Relaxed structures from a DFT study of O at the coincidence interface of Rh(111) with two sheets of graphene

They can include metastable forms and reference structures, such as a clean host or a free molecule. Learned potentials proposed many of the starting structures, and made any amorphous part.

A slab (C64Rh91), relaxed in r2SCAN+rVV10 with the first 45 atoms held:
155
Lattice="9.3746 2.3196 0 -6.6962 6.9589 0 0 0 32.23" pbc="T T F"
C -3.356 3.497 9.67
C 5.347 3.485 9.67
C 4 3.873 9.671
C 6.356 4.457 9.671
C 3.663 5.233 9.67
C 4.673 6.205 9.671
C 5.68 2.144 9.925
C 3.005 2.914 9.928
C 7.684 4.075 9.928
C -2.361 4.456 9.925
C 2.336 5.615 9.925
C 4.34 7.546 9.928
C 4.676 1.186 10.109
C 3.344 1.572 10.128
C 7.012 1.767 10.12
C -0.698 2.72 10.128
C 8.012 2.727 10.109
C 1.674 3.304 10.109
C -1.03 4.066 10.109
C 1.343 4.65 10.12
C -2.7 5.798 10.12
C -4.032 6.185 10.109
C 2.008 6.963 10.109
C 3.008 7.923 10.128
C 2.346 0.584 10.385
C 0.992 0.979 10.434
C 0.657 2.349 10.385
C 9.347 2.323 10.385
C -0.012 5.023 10.369
C -0.347 6.391 10.406
C -1.7 6.785 10.369
C 0.67 7.366 10.369
Rh 0.968 2.531 12.643
Rh 9.034 2.502 12.643
Rh -0.329 4.842 12.638
Rh -4.348 7.182 12.643
Rh -1.699 7.15 12.638
Rh 0.985 7.182 12.638
Rh -1.703 2.513 12.715
Rh 3.668 2.546 12.715
Rh 6.334 2.536 12.712
Rh -3.027 4.827 12.712
Rh 5.01 4.845 12.739
Rh 2.348 4.853 12.712
Rh 3.69 7.157 12.715
C -3.392 3.595 6.522
C 5.313 3.594 6.512
C 4.978 4.948 6.488
C 3.638 5.335 6.523
C 4.643 1.276 6.634
C -0.38 1.469 6.649
C -1.718 1.855 6.583
C 6.986 1.856 6.634
C 1.965 2.049 6.65
C 4.308 2.628 6.563
C 2.969 3.015 6.584
C -2.053 3.209 6.568
C 6.652 3.208 6.563
C -1.049 4.174 6.638
C 2.634 4.368 6.569
C 1.296 4.755 6.638
C -3.727 4.948 6.579
C -5.066 5.334 6.6
C -2.723 5.914 6.644
C 3.304 6.688 6.58
C 1.965 7.074 6.644
C -0.044 0.115 6.665
C 2.3 0.695 6.665
C 0.625 2.435 6.659
C 0.291 3.789 6.654
C -1.384 5.528 6.665
C 0.961 6.108 6.665
C -0.379 6.495 6.689
C -5.401 6.687 6.661
C -3.058 7.268 6.66
C -0.714 7.848 6.659
C 1.63 8.428 6.659
Rh 5.012 1.739 14.85
Rh -1.675 4.08 14.85
Rh 0.987 4.059 14.84
Rh -3.033 6.403 14.84
Rh -0.346 6.392 14.841
Rh 2.319 6.397 14.85
Rh 1.006 8.713 14.84
Rh -0.337 1.749 14.86
Rh 2.325 1.746 14.86
Rh 3.661 4.064 14.859
Rh 6.361 4.068 14.859
Rh -5.705 6.401 14.86
Rh 5.008 6.404 14.859
Rh 0.992 0.98 17.025
Rh 3.676 0.979 17.021
Rh -3.028 3.3 17.021
Rh -0.35 3.305 17.021
Rh 2.332 3.3 17.024
Rh 5.011 3.301 17.021
Rh 7.687 3.3 17.024
Rh -4.365 5.617 17.024
Rh -1.687 5.619 17.015
Rh 0.992 5.618 17.015
Rh 3.671 5.617 17.021
Rh -0.347 7.939 17.014
Rh 2.327 7.934 17.021
Rh -1.684 2.524 19.219
Rh 0.991 2.525 19.221
Rh 3.668 2.526 19.219
Rh 6.352 2.523 19.215
Rh 9.031 2.527 19.221
Rh -0.348 4.845 19.214
Rh 2.328 4.846 19.214
Rh 5.01 4.846 19.212
Rh -3.023 4.85 19.215
Rh -4.365 7.168 19.221
Rh -1.686 7.167 19.214
Rh 0.994 7.165 19.214
Rh 3.672 7.169 19.219
Rh -0.347 1.754 21.418
Rh 2.334 1.755 21.418
Rh 5.012 1.754 21.413
Rh -1.685 4.073 21.413
Rh 0.994 4.075 21.414
Rh 3.673 4.074 21.413
Rh 6.35 4.073 21.413
Rh -5.702 6.392 21.418
Rh -3.022 6.392 21.414
Rh -0.345 6.393 21.412
Rh 2.333 6.393 21.414
Rh 5.012 6.392 21.413
Rh 0.993 8.711 21.414
Rh 0.994 0.981 23.586
Rh 3.673 0.98 23.586
Rh -3.024 3.3 23.584
Rh -0.346 3.302 23.586
Rh 2.333 3.301 23.586
Rh 5.011 3.3 23.584
Rh 7.689 3.3 23.586
Rh -4.363 5.62 23.586
Rh -1.684 5.62 23.587
Rh 0.993 5.621 23.587
Rh 3.672 5.62 23.584
Rh -0.346 7.939 23.587
Rh 2.332 7.939 23.586
Rh -1.686 2.528 25.735
Rh 0.993 2.528 25.735
Rh 3.671 2.529 25.735
Rh 6.348 2.529 25.735
Rh 9.028 2.529 25.735
Rh -3.025 4.847 25.735
Rh -0.347 4.848 25.736
Rh 2.332 4.849 25.734
Rh 5.01 4.848 25.734
Rh -4.365 7.168 25.735
Rh -1.687 7.168 25.737
Rh 0.993 7.168 25.737
Rh 3.671 7.168 25.735
